Relaxed structures from a DFT study of interstitial Pd at the coherent twin boundary on (111) in Ge (Fd-3m)

They can include metastable forms, forms that only their symmetry keeps from distorting, and reference structures, such as a clean host or a free molecule. Many lattices were held, and may come from another functional. Learned potentials proposed many of the starting structures, and made any amorphous part.

A periodic cell with the fault and a point defect at one site (240 Ge and 1 Pd atoms), relaxed in r2SCAN:
241
Lattice="12.0491 -6.9566 0 0 13.9131 0 0 0 32.8123" pbc="T T T"
Ge 6.018 -3.474 2.436
Ge 10.043 -3.48 2.445
Ge 0.002 0 2.447
Ge 4.017 -0.001 2.445
Ge 8.035 0 2.439
Ge 2.009 3.477 2.445
Ge 6.034 3.482 2.435
Ge 10.043 3.48 2.445
Ge 0.002 6.947 2.435
Ge 4.018 6.956 2.438
Ge 8.036 6.956 2.446
Ge 2.009 10.436 2.445
Ge 8.026 -4.632 3.244
Ge 4.028 2.324 3.244
Ge 0.002 9.264 3.244
Ge 2.009 -1.158 3.27
Ge 6.029 -1.157 3.26
Ge 10.041 -1.16 3.259
Ge 0.003 2.317 3.27
Ge 8.037 2.317 3.259
Ge 2.014 5.797 3.259
Ge 6.026 5.8 3.259
Ge 10.046 5.799 3.27
Ge 4.017 9.273 3.259
Ge 8.018 -4.628 5.694
Ge 2.002 -1.155 5.728
Ge 6.03 -1.155 5.716
Ge 10.036 -1.158 5.715
Ge 0.001 2.309 5.728
Ge 4.034 2.328 5.693
Ge 8.037 2.314 5.715
Ge 2.015 5.797 5.715
Ge 6.022 5.802 5.715
Ge 10.051 5.802 5.728
Ge 0.001 9.256 5.692
Ge 4.015 9.27 5.715
Ge 10.014 -5.779 6.533
Ge 4.02 -2.319 6.516
Ge 8.033 -2.321 6.542
Ge 2.04 1.176 6.532
Ge 6.027 1.163 6.541
Ge 10.046 1.158 6.541
Ge 0.002 4.639 6.516
Ge 4.021 4.636 6.541
Ge 8.034 4.638 6.516
Ge 2.007 8.114 6.541
Ge 6.027 8.12 6.541
Ge 0.003 11.56 6.532
Ge 9.919 -5.721 9.002
Ge 4.062 -2.341 8.987
Ge 8.032 -2.309 9.024
Ge 10.03 1.148 9.024
Ge 2.133 1.231 9.001
Ge 6.039 1.157 9.023
Ge 4.022 4.649 9.023
Ge 7.995 4.616 8.987
Ge 0.004 4.688 8.986
Ge 2.018 8.109 9.023
Ge 6.01 8.111 9.024
Ge 0.004 11.446 9.001
Pd 0.001 13.911 9.198
Ge 6.03 -1.154 9.847
Ge 10.037 -1.163 9.847
Ge 8.035 2.315 9.847
Ge 2.017 5.798 9.846
Ge 6.022 5.8 9.847
Ge 4.013 9.273 9.847
Ge 12.047 2.238 9.894
Ge 0 2.426 9.865
Ge 4.082 2.355 9.894
Ge 9.953 5.744 9.866
Ge 7.964 9.311 9.894
Ge 2.1 12.698 9.865
Ge 8.031 -4.636 12.342
Ge 2.028 -1.171 12.31
Ge 6.027 -1.159 12.306
Ge 10.042 -1.159 12.306
Ge 0.001 2.34 12.309
Ge 4.02 2.32 12.342
Ge 8.034 2.319 12.306
Ge 2.01 5.798 12.305
Ge 6.026 5.798 12.306
Ge 10.025 5.787 12.311
Ge 0.001 9.272 12.342
Ge 4.019 9.274 12.306
Ge 6.019 -3.474 13.136
Ge 10.044 -3.472 13.139
Ge 0.002 -0.001 13.086
Ge 4.022 -0.006 13.14
Ge 8.034 0 13.125
Ge 2.007 3.484 13.139
Ge 6.032 3.482 13.135
Ge 10.035 3.476 13.14
Ge 0.001 6.948 13.136
Ge 4.017 6.956 13.124
Ge 8.029 6.951 13.14
Ge 2.016 10.432 13.139
Ge 6.021 -3.476 15.593
Ge 10.037 -3.475 15.594
Ge 0.001 -0.001 15.556
Ge 4.022 0 15.595
Ge 8.034 0.001 15.585
Ge 2.012 3.481 15.594
Ge 6.031 3.481 15.593
Ge 10.042 3.474 15.595
Ge 0.001 6.95 15.593
Ge 4.018 6.956 15.585
Ge 8.03 6.958 15.595
Ge 2.011 10.429 15.594
Ge 10.046 -5.8 16.397
Ge 4.014 -2.319 16.412
Ge 8.029 -2.317 16.408
Ge 2.005 1.156 16.396
Ge 6.028 1.161 16.408
Ge 10.042 1.156 16.408
Ge -0.001 4.633 16.412
Ge 4.019 4.638 16.408
Ge 8.036 4.639 16.412
Ge 2.009 8.11 16.408
Ge 6.021 8.117 16.408
Ge 0.001 11.598 16.397
Ge 10.043 -5.799 18.856
Ge 4.017 -2.32 18.867
Ge 8.032 -2.318 18.865
Ge 2.006 1.157 18.856
Ge 6.028 1.16 18.865
Ge 10.042 1.157 18.865
Ge 0 4.636 18.867
Ge 4.019 4.638 18.865
Ge 8.034 4.638 18.867
Ge 2.01 8.112 18.865
Ge 6.024 8.116 18.865
Ge 0.001 11.596 18.856
Ge 8.034 -4.64 19.676
Ge 6.024 -1.16 19.682
Ge 10.04 -1.161 19.682
Ge 0 2.315 19.678
Ge 4.015 2.316 19.675
Ge 8.034 2.318 19.682
Ge 2.008 5.794 19.681
Ge 6.025 5.797 19.682
Ge 10.043 5.797 19.678
Ge 0.001 9.276 19.675
Ge 4.015 9.274 19.682
Ge 2.007 12.753 19.678
Ge 8.035 -4.639 22.132
Ge 2.008 -1.16 22.133
Ge 6.026 -1.16 22.136
Ge 10.042 -1.161 22.136
Ge 0.001 2.317 22.133
Ge 4.016 2.317 22.131
Ge 8.035 2.318 22.136
Ge 2.01 5.796 22.135
Ge 6.026 5.796 22.136
Ge 10.042 5.797 22.133
Ge 0.001 9.276 22.131
Ge 4.018 9.274 22.136
Ge 6.026 -3.48 22.954
Ge 10.041 -3.48 22.954
Ge 4.016 -0.002 22.953
Ge 8.033 -0.001 22.956
Ge 2.008 3.476 22.953
Ge 6.024 3.476 22.953
Ge 10.042 3.477 22.954
Ge 0.001 6.956 22.953
Ge 4.017 6.955 22.955
Ge 8.033 6.955 22.955
Ge 2.008 10.434 22.954
Ge 0 13.911 22.953
Ge 6.025 -3.48 25.431
Ge 10.04 -3.479 25.432
Ge 4.015 -0.001 25.431
Ge 8.032 -0.001 25.433
Ge 2.007 3.477 25.431
Ge 6.023 3.477 25.431
Ge 10.04 3.477 25.432
Ge -0.001 6.956 25.43
Ge 4.015 6.956 25.432
Ge 8.031 6.956 25.432
Ge 2.007 10.434 25.431
Ge -0.001 13.911 25.43
Ge 8.033 -4.638 26.253
Ge 2.007 -1.16 26.251
Ge 6.024 -1.16 26.252
Ge 10.041 -1.159 26.252
Ge 0 2.317 26.251
Ge 4.015 2.318 26.252
Ge 8.032 2.319 26.252
Ge 2.008 5.796 26.252
Ge 6.024 5.796 26.252
Ge 10.041 5.797 26.251
Ge 0 9.275 26.252
Ge 4.017 9.275 26.252
Ge 6.024 -1.161 28.707
Ge 10.041 -1.161 28.706
Ge 0 2.316 28.705
Ge 4.016 2.317 28.706
Ge 8.032 2.317 28.707
Ge 2.008 5.795 28.706
Ge 6.024 5.795 28.707
Ge 10.042 5.796 28.706
Ge 0 9.274 28.706
Ge 4.017 9.274 28.706
Ge 8.033 9.274 28.708
Ge 2.007 12.752 28.705
Ge 10.042 -5.799 29.524
Ge 4.016 -2.319 29.52
Ge 8.034 -2.32 29.523
Ge 2.009 1.158 29.524
Ge 6.024 1.158 29.523
Ge 10.042 1.159 29.523
Ge 0 4.635 29.52
Ge 4.016 4.636 29.523
Ge 8.035 4.637 29.52
Ge 2.009 8.115 29.523
Ge 6.026 8.115 29.524
Ge 0.001 11.593 29.524
Ge 10.043 -5.799 31.982
Ge 4.015 -2.319 31.977
Ge 8.034 -2.321 31.981
Ge 2.009 1.158 31.982
Ge 6.025 1.158 31.98
Ge 10.042 1.159 31.98
Ge 0.001 4.633 31.976
Ge 4.017 4.636 31.98
Ge 8.036 4.638 31.976
Ge 2.009 8.115 31.98
Ge 6.027 8.115 31.981
Ge 0.001 11.593 31.981
Ge 6.023 -3.477 32.793
Ge 10.044 -3.48 32.799
Ge 0.002 -0.001 32.801
Ge 4.018 -0.002 32.799
Ge 8.035 -0.001 32.795
Ge 2.009 3.477 32.799
Ge 6.03 3.48 32.792
Ge 10.043 3.479 32.799
Ge 0.002 6.951 32.792
Ge 4.018 6.956 32.795
Ge 8.036 6.955 32.799
Ge 2.01 10.435 32.799

A periodic cell with the fault and a point defect at one site (240 Ge and 1 Pd atoms), relaxed in r2SCAN:
241
Lattice="12.0491 -6.9566 0 0 13.9131 0 0 0 32.8123" pbc="T T T"
Ge 6.024 3.536 2.304
Ge 10.038 -3.479 2.441
Ge 0.005 0.012 2.445
Ge 4.002 -0.002 2.436
Ge 8.048 -0.002 2.436
Ge 12.044 0.012 2.445
Ge 1.976 3.526 2.438
Ge 10.073 3.525 2.437
Ge 4.015 6.984 2.442
Ge 8.034 6.983 2.442
Ge 2.01 10.434 2.441
Ge 6.025 -3.45 2.452
Ge 3.939 2.315 3.214
Ge 8.11 2.316 3.213
Ge 6.025 5.816 3.229
Ge 8.03 -4.619 3.265
Ge 12.046 -4.628 3.263
Ge 10.047 -1.167 3.257
Ge 6.026 -1.127 3.275
Ge 2.01 5.831 3.274
Ge 10.042 5.831 3.273
Ge 0.005 9.285 3.263
Ge 4.02 9.295 3.265
Ge 2.004 12.747 3.256
Pd 6.023 2.668 4.62
Ge 12.037 -4.647 5.72
Ge 6.024 -1.179 5.736
Ge 10.04 -1.213 5.715
Ge 6.025 5.724 5.704
Ge 1.999 5.809 5.731
Ge 10.05 5.809 5.73
Ge 0.013 9.266 5.72
Ge 4.029 9.25 5.722
Ge 8.022 9.25 5.722
Ge 2.01 12.7 5.714
Ge 3.883 2.288 5.792
Ge 8.167 2.288 5.79
Ge 8.024 -2.349 6.549
Ge 12.042 4.621 6.55
Ge 6.026 8.063 6.533
Ge 4.026 11.564 6.549
Ge 10.036 -5.793 6.551
Ge 1.937 1.082 6.574
Ge 6.027 1.099 6.624
Ge 10.116 1.082 6.574
Ge 0.01 4.621 6.55
Ge 3.979 4.624 6.571
Ge 8.072 4.623 6.569
Ge 2.016 8.12 6.551
Ge 10.041 -5.795 9.03
Ge 4.02 -2.322 9.028
Ge 8.034 -2.322 9.028
Ge 2.001 1.146 9.05
Ge 10.052 1.147 9.049
Ge 0.005 4.633 9.031
Ge 4.015 4.648 9.047
Ge 8.038 4.648 9.045
Ge 2.013 8.118 9.03
Ge 6.027 8.108 9.017
Ge -0.001 11.589 9.03
Ge 6.027 1.173 9.077
Ge 4.023 9.272 9.849
Ge 8.028 9.272 9.849
Ge 12.046 -4.64 9.859
Ge 6.026 -1.162 9.856
Ge 10.043 -1.173 9.86
Ge 4.006 2.326 9.861
Ge 8.045 2.327 9.861
Ge 2.005 5.801 9.86
Ge 6.026 5.799 9.863
Ge 10.046 5.801 9.859
Ge 0.006 9.273 9.859
Ge 2.009 12.74 9.86
Ge 6.028 -1.164 12.311
Ge 10.043 -1.168 12.314
Ge 0.002 2.317 12.313
Ge 4.012 2.318 12.314
Ge 8.044 2.318 12.314
Ge 2.008 5.797 12.314
Ge 6.028 5.793 12.315
Ge 10.048 5.798 12.313
Ge 0.005 9.274 12.313
Ge 4.022 9.27 12.305
Ge 8.033 9.271 12.305
Ge 2.012 12.745 12.314
Ge 10.04 -3.486 13.129
Ge 0.006 -0.002 13.129
Ge 4.018 -0.004 13.126
Ge 8.036 -0.004 13.126
Ge 2.007 3.478 13.132
Ge 6.027 3.472 13.125
Ge 10.048 3.479 13.131
Ge -0.001 6.954 13.129
Ge 4.018 6.953 13.127
Ge 8.036 6.953 13.127
Ge 2.014 10.427 13.129
Ge 6.027 10.43 13.127
Ge 10.043 -3.483 15.585
Ge 0.005 -0.002 15.585
Ge 4.019 -0.003 15.583
Ge 8.036 -0.004 15.583
Ge 2.01 3.477 15.587
Ge 6.028 3.474 15.583
Ge 10.046 3.477 15.587
Ge 0.001 6.955 15.585
Ge 4.019 6.954 15.584
Ge 8.036 6.954 15.584
Ge 2.012 10.43 15.585
Ge 6.028 10.431 15.583
Ge 8.034 -2.323 16.401
Ge 2.012 1.157 16.402
Ge 6.027 1.155 16.4
Ge 10.042 1.157 16.401
Ge 0 4.635 16.402
Ge 4.019 4.635 16.4
Ge 8.035 4.635 16.4
Ge 2.01 8.112 16.402
Ge 6.027 8.112 16.401
Ge 10.044 8.112 16.402
Ge 0.004 11.592 16.401
Ge 4.019 11.591 16.4
Ge 10.043 -5.8 18.858
Ge 4.018 -2.321 18.857
Ge 8.034 -2.321 18.857
Ge 2.011 1.158 18.858
Ge 6.026 1.157 18.857
Ge 10.041 1.158 18.858
Ge 0.001 4.636 18.858
Ge 4.018 4.636 18.857
Ge 8.034 4.636 18.857
Ge 2.009 8.114 18.858
Ge 6.026 8.114 18.858
Ge 0.002 11.593 18.857
Ge 6.025 -1.163 19.674
Ge 10.041 -1.162 19.674
Ge 0.001 2.317 19.673
Ge 4.018 2.317 19.673
Ge 8.033 2.317 19.673
Ge 2.009 5.795 19.673
Ge 6.025 5.795 19.673
Ge 10.042 5.794 19.673
Ge 0 9.274 19.672
Ge 4.017 9.273 19.672
Ge 8.034 9.273 19.673
Ge 2.01 12.752 19.673
Ge 8.035 -4.637 22.127
Ge 2.01 -1.159 22.126
Ge 6.025 -1.16 22.127
Ge 10.041 -1.159 22.127
Ge 0.002 2.32 22.126
Ge 4.018 2.319 22.127
Ge 8.033 2.319 22.127
Ge 2.009 5.797 22.127
Ge 6.025 5.797 22.127
Ge 10.042 5.797 22.127
Ge 0.001 9.276 22.126
Ge 4.017 9.276 22.126
Ge 10.042 -3.478 22.948
Ge 0.001 0 22.945
Ge 4.017 0 22.947
Ge 8.032 0 22.947
Ge 2.009 3.478 22.947
Ge 6.025 3.478 22.949
Ge 10.041 3.478 22.947
Ge -0.001 6.957 22.945
Ge 4.016 6.957 22.946
Ge 8.033 6.956 22.946
Ge 2.008 10.435 22.947
Ge 6.025 10.433 22.946
Ge 10.041 -3.477 25.426
Ge 0.002 0.002 25.421
Ge 4.017 0.001 25.423
Ge 8.031 0.001 25.423
Ge 12.046 0.002 25.422
Ge 2.008 3.48 25.424
Ge 6.024 3.481 25.426
Ge 10.04 3.48 25.424
Ge 4.015 6.958 25.423
Ge 8.033 6.958 25.423
Ge 2.007 10.436 25.425
Ge 6.024 10.433 25.423
Ge 8.034 -4.637 26.245
Ge 2.01 -1.156 26.244
Ge 6.025 -1.161 26.24
Ge 10.04 -1.156 26.245
Ge 0.001 2.321 26.245
Ge 4.017 2.32 26.246
Ge 8.033 2.32 26.246
Ge 2.006 5.8 26.24
Ge 6.025 5.801 26.245
Ge 10.044 5.8 26.239
Ge 0 9.278 26.245
Ge 4.016 9.276 26.244
Ge 8.033 -4.639 28.699
Ge 2.01 -1.156 28.698
Ge 6.024 -1.165 28.692
Ge 10.037 -1.155 28.699
Ge -0.001 2.322 28.7
Ge 4.015 2.321 28.7
Ge 8.033 2.321 28.7
Ge 2.001 5.802 28.692
Ge 6.023 5.803 28.7
Ge 10.046 5.802 28.691
Ge -0.001 9.278 28.699
Ge 4.015 9.275 28.699
Ge 10.043 -5.796 29.516
Ge 4.016 -2.32 29.514
Ge 8.033 -2.32 29.514
Ge 12.045 -2.314 29.513
Ge 2.008 1.163 29.52
Ge 6.024 1.153 29.506
Ge 10.041 1.164 29.52
Ge 4.009 4.646 29.505
Ge 8.039 4.646 29.505
Ge 2.006 8.118 29.516
Ge 6.025 8.121 29.521
Ge 0.004 11.599 29.513
Ge 10.042 -5.799 31.974
Ge 8.033 -2.325 31.97
Ge 12.042 -2.315 31.97
Ge 6.024 1.125 31.96
Ge 2.007 1.164 31.979
Ge 10.042 1.164 31.979
Ge 4.001 4.647 31.96
Ge 8.046 4.646 31.959
Ge 2.006 8.115 31.974
Ge 6.024 8.122 31.981
Ge 0.006 11.597 31.969
Ge 4.016 11.588 31.97
Ge 6.024 3.462 32.695
Ge 6.025 -3.472 32.802
Ge 10.04 -3.481 32.794
Ge 0.002 0.001 32.797
Ge 4.009 -0.011 32.792
Ge 8.041 -0.011 32.792
Ge 2 3.487 32.792
Ge 10.049 3.487 32.791
Ge -0.001 6.958 32.797
Ge 4.016 6.962 32.795
Ge 8.033 6.961 32.795
Ge 2.01 10.433 32.793

A periodic cell with the fault and a point defect at one site (240 Ge and 1 Pd atoms), relaxed in r2SCAN:
241
Lattice="12.0491 -6.9566 0 0 13.9131 0 0 0 32.8123" pbc="T T T"
Ge 10.042 -3.481 2.441
Ge 4.018 -0.001 2.445
Ge 8.033 -0.003 2.444
Ge 2.009 3.476 2.445
Ge 6.026 3.476 2.445
Ge 10.042 3.476 2.441
Ge 0.001 6.955 2.443
Ge 4.018 6.954 2.445
Ge 8.034 6.955 2.443
Ge 2.01 10.432 2.44
Ge 6.025 10.433 2.44
Ge 0.002 13.911 2.444
Ge 8.034 -4.638 3.257
Ge 6.026 -1.163 3.26
Ge 10.043 -1.162 3.258
Ge 0.001 2.317 3.259
Ge 4.018 2.318 3.263
Ge 8.036 2.317 3.259
Ge 2.009 5.796 3.26
Ge 6.028 5.796 3.26
Ge 10.043 5.794 3.258
Ge 0.002 9.275 3.257
Ge 4.018 9.274 3.257
Ge 2.011 12.75 3.259
Ge 8.032 -4.637 5.71
Ge 12.047 -4.643 5.713
Ge 6.024 -1.166 5.714
Ge 10.043 -1.165 5.712
Ge 4.017 2.315 5.719
Ge 8.036 2.313 5.713
Ge 2.006 5.796 5.715
Ge 6.028 5.796 5.715
Ge 10.04 5.792 5.712
Ge 0.002 9.276 5.71
Ge 4.017 9.274 5.71
Ge 2.01 12.747 5.713
Ge 8.035 -2.32 6.536
Ge 2.006 1.152 6.531
Ge 6.03 1.152 6.531
Ge 10.048 1.154 6.528
Ge 0 4.632 6.536
Ge 4.018 4.64 6.532
Ge 8.036 4.632 6.536
Ge 2.01 8.118 6.53
Ge 6.026 8.118 6.53
Ge 10.036 8.111 6.528
Ge 0.001 11.593 6.536
Ge 4.017 11.589 6.541
Ge 8.034 -2.317 9.015
Ge 2.008 1.155 9.007
Ge 6.028 1.154 9.007
Ge 10.055 1.154 9.004
Ge 0 4.633 9.015
Ge 8.037 4.633 9.015
Ge 4.018 4.659 9.008
Ge 2.01 8.123 9.006
Ge 6.026 8.123 9.006
Ge 10.03 8.111 9.004
Ge 0.002 11.596 9.015
Ge 4.018 11.586 9.022
Ge 12.04 -4.651 9.82
Ge 8.03 -4.635 9.836
Ge 6.023 -1.163 9.84
Ge 10.042 -1.162 9.837
Ge 4.017 2.334 9.793
Ge 8.043 2.305 9.82
Ge 2.002 5.808 9.826
Ge 6.033 5.808 9.826
Ge 10.041 5.795 9.838
Ge 0.004 9.279 9.836
Ge 4.017 9.266 9.849
Ge 2.01 12.751 9.84
Ge 4.02 2.267 12.223
Ge 11.978 -4.713 12.272
Ge 8.027 -4.631 12.293
Ge 6.017 -1.185 12.297
Ge 10.051 -1.173 12.295
Ge 8.11 2.243 12.272
Ge 1.973 5.788 12.278
Ge 6.064 5.787 12.278
Ge 10.035 5.783 12.295
Ge 4.019 9.226 12.311
Ge 0.01 9.281 12.293
Ge 2.019 12.728 12.296
Ge 1.879 3.452 13.045
Ge 6.158 3.451 13.046
Ge 10.029 -3.485 13.121
Ge 8.033 -0.051 13.129
Ge 4.017 -0.014 13.106
Ge 12.041 0.014 13.111
Ge 10.056 3.471 13.121
Ge 4.018 6.889 13.139
Ge 8.044 6.971 13.112
Ge 2.022 10.414 13.119
Ge 6.014 10.414 13.118
Ge 0.002 13.863 13.128
Pd 4.017 3.833 14.227
Ge 6.022 -3.458 15.578
Ge 10.038 -3.467 15.581
Ge 4.018 0.034 15.569
Ge 8.039 -0.006 15.588
Ge 1.932 3.477 15.629
Ge 6.104 3.477 15.629
Ge 10.047 3.489 15.581
Ge 0.002 6.992 15.571
Ge 4.018 6.976 15.618
Ge 8.034 6.992 15.571
Ge 12.046 6.951 15.588
Ge 2.013 10.455 15.578
Ge 10.047 -5.783 16.399
Ge 4.017 -2.29 16.392
Ge 8.031 -2.319 16.403
Ge 12.018 -2.27 16.407
Ge 1.995 1.16 16.408
Ge 6.04 1.16 16.409
Ge 10.037 1.173 16.399
Ge 8.067 4.686 16.407
Ge 2.008 8.144 16.403
Ge 6.027 8.144 16.403
Ge 0.003 11.595 16.403
Ge 4.017 4.696 16.543
Ge 10.044 -5.795 18.86
Ge 4.018 -2.312 18.854
Ge 8.032 -2.321 18.863
Ge 12.042 -2.309 18.865
Ge 2.002 1.149 18.865
Ge 6.034 1.149 18.865
Ge 10.041 1.162 18.86
Ge 8.043 4.647 18.865
Ge 2.009 8.122 18.862
Ge 6.026 8.121 18.862
Ge 0.003 11.593 18.863
Ge 4.018 4.622 18.964
Ge 8.035 -4.638 19.682
Ge 6.026 -1.165 19.686
Ge 10.034 -1.156 19.685
Ge 0 2.324 19.677
Ge 4.017 2.285 19.696
Ge 8.035 2.324 19.677
Ge 12.048 2.319 19.682
Ge 1.994 5.806 19.696
Ge 6.04 5.806 19.697
Ge 10.049 5.802 19.686
Ge 4.017 9.281 19.675
Ge 2.009 12.749 19.685
Ge 8.037 -4.635 22.137
Ge 2.01 -1.16 22.139
Ge 6.026 -1.16 22.139
Ge 10.038 -1.154 22.139
Ge 0.001 2.324 22.133
Ge 4.018 2.313 22.148
Ge 8.036 2.324 22.133
Ge 2.003 5.806 22.148
Ge 6.033 5.806 22.148
Ge 10.047 5.803 22.14
Ge 0 9.278 22.137
Ge 4.018 9.28 22.132
Ge 6.026 -3.479 22.958
Ge 10.042 -3.474 22.957
Ge 0.005 0.005 22.958
Ge 4.017 -0.005 22.965
Ge 8.03 0.005 22.958
Ge 12.042 0.006 22.965
Ge 2.008 3.482 22.956
Ge 6.027 3.481 22.956
Ge 10.042 3.483 22.957
Ge 4.017 6.962 22.957
Ge 8.041 6.962 22.966
Ge 2.008 10.435 22.958
Ge 6.026 -3.478 25.435
Ge 10.042 -3.476 25.435
Ge 0.002 0.003 25.435
Ge 4.017 -0.002 25.44
Ge 8.032 0.003 25.435
Ge 12.047 0.003 25.44
Ge 2.009 3.48 25.434
Ge 6.026 3.479 25.434
Ge 10.042 3.481 25.435
Ge 4.017 6.959 25.434
Ge 8.037 6.959 25.441
Ge 2.009 10.435 25.435
Ge 8.035 -4.635 26.258
Ge 2.009 -1.159 26.257
Ge 6.027 -1.159 26.257
Ge 10.04 -1.157 26.257
Ge 0.002 2.322 26.256
Ge 4.018 2.32 26.255
Ge 8.035 2.322 26.256
Ge 2.01 5.8 26.254
Ge 6.027 5.799 26.254
Ge 10.045 5.799 26.257
Ge 0.001 9.278 26.258
Ge 4.018 9.277 26.256
Ge 8.034 -4.637 28.711
Ge 2.008 -1.16 28.71
Ge 6.026 -1.16 28.71
Ge 10.041 -1.16 28.71
Ge 0.001 2.319 28.71
Ge 4.017 2.319 28.709
Ge 8.034 2.319 28.71
Ge 2.009 5.797 28.708
Ge 6.025 5.797 28.708
Ge 10.043 5.797 28.71
Ge 0.001 9.276 28.711
Ge 4.017 9.276 28.71
Ge 10.043 -5.797 29.525
Ge 4.018 -2.318 29.526
Ge 8.034 -2.319 29.527
Ge 2.01 1.16 29.526
Ge 6.026 1.16 29.525
Ge 10.042 1.159 29.526
Ge 0.002 4.638 29.525
Ge 4.018 4.638 29.526
Ge 8.034 4.638 29.525
Ge 2.01 8.116 29.525
Ge 6.026 8.115 29.525
Ge 0.002 11.595 29.527
Ge 10.043 -5.799 31.982
Ge 4.018 -2.319 31.982
Ge 8.034 -2.32 31.983
Ge 2.01 1.158 31.983
Ge 6.026 1.158 31.982
Ge 10.042 1.158 31.982
Ge 0.002 4.636 31.982
Ge 4.018 4.636 31.983
Ge 8.034 4.637 31.982
Ge 2.01 8.114 31.982
Ge 6.026 8.114 31.981
Ge 0.001 11.593 31.983
Ge 6.026 -3.48 32.797
Ge 10.043 -3.48 32.798
Ge 0.002 -0.001 32.8
Ge 4.018 -0.001 32.8
Ge 8.034 -0.001 32.8
Ge 2.01 3.477 32.8
Ge 6.026 3.477 32.8
Ge 10.043 3.477 32.797
Ge 0.002 6.956 32.799
Ge 4.018 6.955 32.8
Ge 8.035 6.956 32.799
Ge 2.01 10.433 32.797
